Relaxed crystal structures

Si2Bi2Se (R-3m), relaxed in r2SCAN+rVV10:
{"group": "R-3m", "cell": {"a": 3.804, "c": 31.629}, "sites": [["Si", "6c", 0, 0, 0.1783], ["Bi", "6c", 0, 0, 0.2677], ["Se", "3a", 0, 0, 0]]}

Si2Bi2Se (P21/m), relaxed in r2SCAN+rVV10:
{"group": "P2_1/m", "cell": {"a": 6.753, "b": 4.073, "c": 10.384, "beta": 102.24}, "sites": [["Si", "2e", 0.9303, 0.25, 0.0346], ["Si", "2e", 0.4309, 0.75, 0.0352], ["Bi", "2e", 0.9595, 0.25, 0.3038], ["Bi", "2e", 0.2781, 0.75, 0.4156], ["Se", "2e", 0.5531, 0.75, 0.2583]]}

Si2Bi2Se (P-3), relaxed in r2SCAN+rVV10:
{"group": "P-3", "cell": {"a": 7.851, "c": 41.606}, "sites": [["Si", "2c", 0, 0, 0.0284], ["Si", "6g", 0.5002, 0, 0.0283], ["Si", "2d", "1/3", "2/3", 0.046], ["Si", "6g", 0.8333, 0.1673, 0.0462], ["Si", "2d", "1/3", "2/3", 0.1026], ["Si", "6g", 0.8329, 0.1676, 0.1029], ["Si", "2d", "2/3", "1/3", 0.1216], ["Si", "6g", 0.1658, 0.8331, 0.1199], ["Se", "2d", "2/3", "1/3", 0.1771], ["Se", "6g", 0.1663, 0.8248, 0.175], ["Bi", "2c", 0, 0, 0.2169], ["Bi", "6g", 0.493, -0.0027, 0.2238], ["Se", "2d", "1/3", "2/3", 0.266], ["Se", "6g", 0.8291, 0.1565, 0.262], ["Bi", "6g", 0.3334, -0.0038, 0.3351], ["Bi", "6g", 0.6697, 0.0027, 0.3738], ["Bi", "2c", 0, 0, 0.4325], ["Bi", "2d", "1/3", "2/3", 0.4324], ["Bi", "2d", "2/3", "1/3", 0.4325], ["Bi", "6g", 0.3335, -0.0003, 0.471]]}

Si2Bi2Se (P-3), relaxed in r2SCAN+rVV10:
{"group": "P-3", "cell": {"a": 7.603, "c": 33.063}, "sites": [["Si", "2d", "1/3", "2/3", 0.0118], ["Si", "6g", 0.8187, 0.1506, 0.0124], ["Si", "2d", "1/3", "2/3", 0.0837], ["Si", "6g", 0.8142, 0.1464, 0.084], ["Si", "2d", "2/3", "1/3", 0.1063], ["Si", "6g", 0.1921, 0.857, 0.1084], ["Se", "6g", 0.2821, 0.9432, 0.1755], ["Bi", "2d", "2/3", "1/3", 0.1871], ["Bi", "2c", 0, 0, 0.2375], ["Bi", "2d", "1/3", "2/3", 0.2378], ["Se", "6g", 0.6688, 0.003, 0.2749], ["Bi", "6g", 0.3358, 0.0025, 0.3463], ["Bi", "2c", 0, 0, 0.3963], ["Bi", "2d", "1/3", "2/3", 0.3964], ["Bi", "2d", "2/3", "1/3", 0.3977], ["Bi", "6g", 0.6661, -0.0002, 0.4746]]}

Si2Bi2Se (P3), relaxed in r2SCAN+rVV10:
{"group": "P3", "cell": {"a": 7.637, "c": 43.656}, "sites": [["Si", "1a", 0, 0, 0.0269], ["Si", "3d", 0.4923, -0.0001, 0.0269], ["Si", "1b", "1/3", "2/3", 0.0452], ["Si", "3d", 0.8255, 0.1579, 0.0449], ["Si", "1b", "1/3", "2/3", 0.0994], ["Si", "3d", 0.8218, 0.1557, 0.0988], ["Si", "1c", "2/3", "1/3", 0.1164], ["Si", "3d", 0.1806, 0.8474, 0.1171], ["Se", "3d", 0.2753, 0.9388, 0.1686], ["Bi", "1c", "2/3", "1/3", 0.1775], ["Bi", "1a", 0, 0, 0.2111], ["Bi", "1b", "1/3", "2/3", 0.211], ["Se", "3d", 0.6681, 0.0027, 0.2438], ["Bi", "3d", 0.3339, 0.0003, 0.2859], ["Se", "1a", 0, 0, 0.3177], ["Se", "1b", "1/3", "2/3", 0.3177], ["Se", "1c", "2/3", "1/3", 0.3177], ["Bi", "3d", 0.6669, -0.0004, 0.3727], ["Bi", "3d", 0.3335, 0, 0.4107], ["Bi", "1a", 0, 0, 0.4697], ["Bi", "1b", "1/3", "2/3", 0.4698], ["Bi", "1c", "2/3", "1/3", 0.4698], ["Bi", "3d", 0.6669, 0.0003, 0.5081], ["Bi", "3d", 0.3333, 0.0044, 0.5708], ["Bi", "3d", 0.6627, -0.0039, 0.6093], ["Bi", "1a", 0, 0, 0.6654], ["Se", "1b", "1/3", "2/3", 0.6713], ["Bi", "1c", "2/3", "1/3", 0.6654], ["Bi", "3d", 0.3334, -0.0076, 0.704], ["Se", "3d", -0.0205, 0.668, 0.753], ["Bi", "1a", 0, 0, 0.7841], ["Bi", "1c", "2/3", "1/3", 0.7841], ["Bi", "1b", "1/3", "2/3", 0.8246], ["Se", "3d", 0.9452, 0.2834, 0.8313], ["Si", "3d", 0.8551, 0.1902, 0.8822], ["Si", "1b", "1/3", "2/3", 0.8854], ["Si", "3d", 0.1479, 0.8178, 0.901], ["Si", "1c", "2/3", "1/3", 0.9006], ["Si", "3d", 0.1554, 0.8242, 0.9549], ["Si", "1c", "2/3", "1/3", 0.9547], ["Si", "3d", 0.0002, 0.4915, 0.9729], ["Si", "1a", 0, 0, 0.9734]]}

Si2Bi2Se (P2/m), relaxed in r2SCAN+rVV10:
{"group": "P2/m", "cell": {"a": 7.579, "b": 4.055, "c": 71.846, "beta": 93.03}, "sites": [["Si", "2m", 0.1297, 0, 0.0097], ["Si", "2m", 0.63, 0, 0.0096], ["Si", "2n", 0.1386, 0.5, 0.0276], ["Si", "2n", 0.639, 0.5, 0.0276], ["Si", "2n", 0.3985, 0.5, 0.0468], ["Si", "2n", 0.8984, 0.5, 0.0469], ["Si", "2m", 0.4075, 0, 0.0647], ["Si", "2m", 0.9074, 0, 0.0648], ["Si", "2m", 0.1676, 0, 0.084], ["Si", "2m", 0.6666, 0, 0.084], ["Si", "2n", 0.1767, 0.5, 0.102], ["Si", "2n", 0.6754, 0.5, 0.102], ["Si", "2n", 0.4356, 0.5, 0.1214], ["Si", "2n", 0.9359, 0.5, 0.1212], ["Si", "2m", 0.4444, 0, 0.1391], ["Si", "2m", 0.9448, 0, 0.1388], ["Se", "2m", 0.2027, 0, 0.1588], ["Se", "2m", 0.7062, 0, 0.1586], ["Se", "2m", 0.48, 0, 0.1994], ["Se", "2n", 0.98, 0.5, 0.1985], ["Bi", "2m", 0.8229, 0, 0.2195], ["Bi", "2n", 0.3192, 0.5, 0.2198], ["Se", "2m", 0.1533, 0, 0.2467], ["Se", "2n", 0.6547, 0.5, 0.2466], ["Bi", "2m", 0.4925, 0, 0.2721], ["Bi", "2n", 0.9915, 0.5, 0.2722], ["Se", "2m", 0.8295, 0, 0.2938], ["Se", "2n", 0.3302, 0.5, 0.2938], ["Bi", "2m", 0.1634, 0, 0.3294], ["Bi", "2n", 0.6632, 0.5, 0.3294], ["Bi", "2m", 0.4992, 0, 0.3539], ["Bi", "2n", 0.9994, 0.5, 0.3539], ["Bi", "2m", 0.8317, 0, 0.3926], ["Bi", "2n", 0.3317, 0.5, 0.3926], ["Bi", "2m", 0.1685, 0, 0.4169], ["Bi", "2n", 0.6685, 0.5, 0.4169], ["Bi", "2m", 0.4988, 0, 0.456], ["Bi", "2n", 0.9988, 0.5, 0.456], ["Bi", "2m", 0.8358, 0, 0.4804], ["Bi", "2n", 0.3358, 0.5, 0.4804]]}

Si2Bi2Se (P2/m), relaxed in r2SCAN+rVV10:
{"group": "P2/m", "cell": {"a": 7.385, "b": 4.102, "c": 19.142, "beta": 84.82}, "sites": [["Si", "2m", 0.1152, 0, 0.0378], ["Si", "2m", 0.6174, 0, 0.0365], ["Si", "2n", 0.1003, 0.5, 0.1023], ["Si", "2n", 0.602, 0.5, 0.1006], ["Se", "2n", 0.3352, 0.5, 0.1772], ["Se", "2n", 0.8314, 0.5, 0.178], ["Bi", "2n", 0.0465, 0.5, 0.3365], ["Bi", "2m", 0.5493, 0, 0.3296], ["Bi", "2n", 0.3611, 0.5, 0.4239], ["Bi", "2m", 0.8478, 0, 0.4266]]}

Si2Bi2Se (Cm), relaxed in r2SCAN+rVV10:
{"group": "Cm", "cell": {"a": 7.699, "b": 22.073, "c": 23.696, "beta": 90.93}, "sites": [["Se", "4b", -0.0091, 0.0852, -0.0013], ["Se", "4b", 0.5, 0.0848, 0], ["Se", "4b", -0.0042, 0.2501, 0.0021], ["Si", "2a", 0.0018, 0, 0.0579], ["Si", "2a", 0.5013, 0, 0.0595], ["Si", "4b", -0.0014, 0.1667, 0.0626], ["Si", "4b", 0.5006, 0.1666, 0.0631], ["Si", "2a", 0.2525, 0, 0.1145], ["Si", "2a", 0.7559, 0, 0.114], ["Si", "4b", 0.2522, 0.1664, 0.1188], ["Si", "4b", 0.7527, 0.1665, 0.1194], ["Si", "4b", 0.2547, 0.0814, 0.1765], ["Si", "4b", 0.7572, 0.081, 0.1762], ["Si", "4b", 0.2553, 0.2498, 0.1788], ["Si", "4b", 0.0079, 0.079, 0.2336], ["Si", "4b", 0.5095, 0.078, 0.2322], ["Si", "4b", 0.0081, 0.2499, 0.2359], ["Se", "2a", 0.0118, 0, 0.2964], ["Se", "2a", 0.5107, 0, 0.2959], ["Si", "4b", 0.0121, 0.1633, 0.2927], ["Si", "4b", 0.5123, 0.1622, 0.2905], ["Se", "4b", 0.2688, 0.1556, 0.3484], ["Se", "4b", 0.7599, 0.16, 0.3498], ["Bi", "2a", 0.0684, 0, 0.459], ["Bi", "4b", 0.5488, 0.0907, 0.459], ["Bi", "4b", 0.0482, 0.203, 0.4613], ["Se", "2a", 0.3818, 0, 0.5229], ["Bi", "4b", 0.8889, 0.0985, 0.5283], ["Bi", "4b", 0.3881, 0.1948, 0.5292], ["Bi", "2a", 0.721, 0, 0.6346], ["Bi", "4b", 0.2244, 0.0994, 0.6335], ["Bi", "4b", 0.7262, 0.1993, 0.6339], ["Bi", "2a", 0.0591, 0, 0.7034], ["Bi", "4b", 0.5571, 0.1003, 0.7038], ["Bi", "4b", 0.0644, 0.2005, 0.7031], ["Se", "2a", 0.4043, 0, 0.8086], ["Bi", "4b", 0.8952, 0.1001, 0.805], ["Bi", "4b", 0.3987, 0.1984, 0.8135], ["Bi", "2a", 0.7234, 0, 0.8728], ["Bi", "4b", 0.2339, 0.0875, 0.8741], ["Bi", "4b", 0.7414, 0.1974, 0.8815]]}

Si14Bi15Se6 (Cm), no spin, relaxed in r2SCAN+rVV10:
{"group": "Cm", "cell": {"a": 7.68, "b": 22.122, "c": 24.096, "beta": 91.58}, "sites": [["Se", "4b", -0.0091, 0.0844, -0.0013], ["Se", "4b", 0.4981, 0.0844, -0.0011], ["Se", "4b", -0.005, 0.25, 0.0005], ["Si", "2a", -0.0009, 0, 0.0573], ["Si", "2a", 0.5012, 0, 0.0577], ["Si", "4b", 0, 0.1665, 0.0601], ["Si", "4b", 0.5011, 0.1666, 0.0602], ["Si", "2a", 0.2543, 0, 0.1119], ["Si", "2a", 0.7555, 0, 0.1126], ["Si", "4b", 0.2552, 0.1663, 0.1157], ["Si", "4b", 0.7554, 0.1664, 0.116], ["Si", "4b", 0.2597, 0.0815, 0.1725], ["Si", "4b", 0.7605, 0.0816, 0.1728], ["Si", "4b", 0.2604, 0.2499, 0.1743], ["Si", "4b", 0.015, 0.0789, 0.2287], ["Si", "4b", 0.5147, 0.0782, 0.2283], ["Si", "4b", 0.0152, 0.2504, 0.2308], ["Se", "2a", 0.0201, 0, 0.2904], ["Se", "2a", 0.5195, 0, 0.2906], ["Si", "4b", 0.0202, 0.1636, 0.2861], ["Si", "4b", 0.5199, 0.1624, 0.2856], ["Se", "4b", 0.2756, 0.1575, 0.3433], ["Se", "4b", 0.7742, 0.1583, 0.3433], ["Bi", "2a", 0.0371, 0, 0.4525], ["Bi", "4b", 0.5387, 0.0994, 0.4568], ["Bi", "4b", 0.0402, 0.2018, 0.4587], ["Bi", "2a", 0.3707, 0, 0.5239], ["Bi", "4b", 0.8801, 0.0988, 0.5239], ["Bi", "4b", 0.379, 0.1984, 0.527], ["Bi", "2a", 0.7186, 0, 0.6314], ["Bi", "4b", 0.2188, 0.0996, 0.631], ["Bi", "4b", 0.7201, 0.1996, 0.6313], ["Bi", "2a", 0.0577, 0, 0.6997], ["Bi", "4b", 0.5576, 0.0999, 0.6997], ["Bi", "4b", 0.06, 0.2001, 0.6993], ["Bi", "2a", 0.4034, 0, 0.8068], ["Bi", "4b", 0.8965, 0.0991, 0.8044], ["Bi", "4b", 0.4016, 0.2018, 0.8058], ["Bi", "2a", 0.743, 0, 0.8758], ["Bi", "4b", 0.2363, 0.1014, 0.8727], ["Bi", "4b", 0.7404, 0.1982, 0.8749]]}

Si2Bi2Se (P21/m), relaxed in r2SCAN+rVV10:
{"group": "P2_1/m", "cell": {"a": 7.588, "b": 4.043, "c": 53.866, "beta": 91.49}, "sites": [["Si", "2e", 0.7521, 0.25, 0.0114], ["Si", "2e", 0.2523, 0.25, 0.0126], ["Si", "2e", 0.0033, 0.25, 0.0376], ["Si", "2e", 0.5106, 0.25, 0.0376], ["Si", "2e", 0.007, 0.75, 0.0616], ["Si", "2e", 0.5158, 0.75, 0.0616], ["Si", "2e", 0.7662, 0.75, 0.0883], ["Si", "2e", 0.266, 0.75, 0.0862], ["Si", "2e", 0.771, 0.25, 0.1128], ["Si", "2e", 0.2704, 0.25, 0.1098], ["Si", "2e", 0.0347, 0.25, 0.1365], ["Si", "2e", 0.5159, 0.25, 0.1365], ["Bi", "2e", 0.0756, 0.75, 0.1689], ["Bi", "2e", 0.4846, 0.75, 0.1689], ["Bi", "2e", 0.7859, 0.75, 0.2263], ["Bi", "2e", 0.2815, 0.25, 0.2266], ["Bi", "2e", 0.1132, 0.75, 0.2594], ["Bi", "2e", 0.6132, 0.25, 0.2588], ["Se", "2e", 0.4388, 0.75, 0.3078], ["Se", "2e", 0.9375, 0.25, 0.308], ["Bi", "2e", 0.7704, 0.75, 0.3365], ["Bi", "2e", 0.2707, 0.25, 0.3364], ["Se", "2e", 0.1005, 0.75, 0.3711], ["Se", "2e", 0.5992, 0.25, 0.3712], ["Bi", "2e", 0.4286, 0.75, 0.4061], ["Bi", "2e", 0.9288, 0.25, 0.4061], ["Se", "2e", 0.7614, 0.75, 0.4345], ["Se", "2e", 0.2609, 0.25, 0.4346], ["Bi", "2e", 0.0857, 0.75, 0.4837], ["Bi", "2e", 0.5856, 0.25, 0.4837]]}

Si2Bi2Se (P-1), relaxed in r2SCAN+rVV10:
{"group": "P-1", "cell": {"a": 6.966, "b": 8.731, "c": 19.321, "alpha": 83.07, "beta": 82.96, "gamma": 89.96}, "sites": [["Si", "2i", 0.044, 0.2593, 0.3974], ["Si", "2i", 0.0871, 0.9731, 0.5465], ["Si", "2i", 0.0888, 0.2059, 0.5937], ["Si", "2i", 0.1051, 0.397, 0.4928], ["Si", "2i", 0.3951, 0.8932, 0.5068], ["Si", "2i", 0.4131, 0.4983, 0.4535], ["Si", "2i", 0.4135, 0.756, 0.4059], ["Si", "2i", 0.4548, 0.7044, 0.6021], ["Bi", "2i", 0.0636, 0.3559, 0.0729], ["Bi", "2i", 0.0663, 0.8622, 0.0734], ["Bi", "2i", 0.0851, 0.0803, 0.1826], ["Bi", "2i", 0.0924, 0.5803, 0.1788], ["Bi", "2i", 0.3725, 0.1536, 0.9335], ["Bi", "2i", 0.3773, 0.6451, 0.9308], ["Bi", "2i", 0.4663, 0.4257, 0.8214], ["Bi", "2i", 0.4688, 0.9309, 0.8263], ["Se", "2i", 0.1734, 0.6334, 0.6752], ["Se", "2i", 0.1863, 0.7815, 0.3282], ["Se", "2i", 0.3128, 0.1898, 0.6727], ["Se", "2i", 0.3278, 0.2268, 0.3255]]}
